Relaxed crystal structures

TiMnRu2Si2 (P-3m1), relaxed in PBEsol:
{"group": "P-3m1", "cell": {"a": 4.135, "c": 5.001}, "sites": [["Mn", "1a", 0, 0, 0], ["Ti", "1b", 0, 0, 0.5], ["Si", "2d", "1/3", "2/3", 0.171], ["Ru", "2d", "1/3", "2/3", 0.6836]]}

LaYCo2Ru2 (Imm2), relaxed in PBEsol:
{"group": "Imm2", "cell": {"a": 5.239, "b": 5.149, "c": 7.323}, "sites": [["La", "2a", 0, 0, 0], ["Y", "2b", 0, 0.5, 0.2535], ["Co", "4c", 0.2475, 0, 0.3769], ["Ru", "4d", 0, 0.2508, 0.626]]}

CaLaCo2Ru2 (Imm2), relaxed in PBEsol:
{"group": "Imm2", "cell": {"a": 5.312, "b": 5.047, "c": 7.423}, "sites": [["La", "2a", 0, 0, 0], ["Ca", "2b", 0, 0.5, 0.2522], ["Co", "4c", 0.2477, 0, 0.3776], ["Ru", "4d", 0, 0.2524, 0.6259]]}

LaYCo2Ru2 (P-4m2), relaxed in PBEsol:
{"group": "P-4m2", "cell": {"a": 5.163, "c": 7.442}, "sites": [["La", "1a", 0, 0, 0], ["La", "1c", 0.5, 0.5, 0.5], ["Y", "2g", 0, 0.5, 0.2442], ["Ru", "4j", 0.257, 0, 0.3664], ["Co", "4k", 0.2595, 0.5, 0.8839]]}

Sc2MnFeRu2 (Ama2), relaxed in r2SCAN:
{"group": "Ama2", "cell": {"a": 8.458, "b": 8.904, "c": 5.019}, "sites": [["Sc", "8c", 0.0639, 0.3327, 0], ["Ru", "4a", 0, 0, -0.0094], ["Ru", "4b", 0.25, 0.8191, 0.0016], ["Mn", "4b", 0.25, 0.0832, 0.2507], ["Fe", "4b", 0.25, 0.081, 0.7496]]}
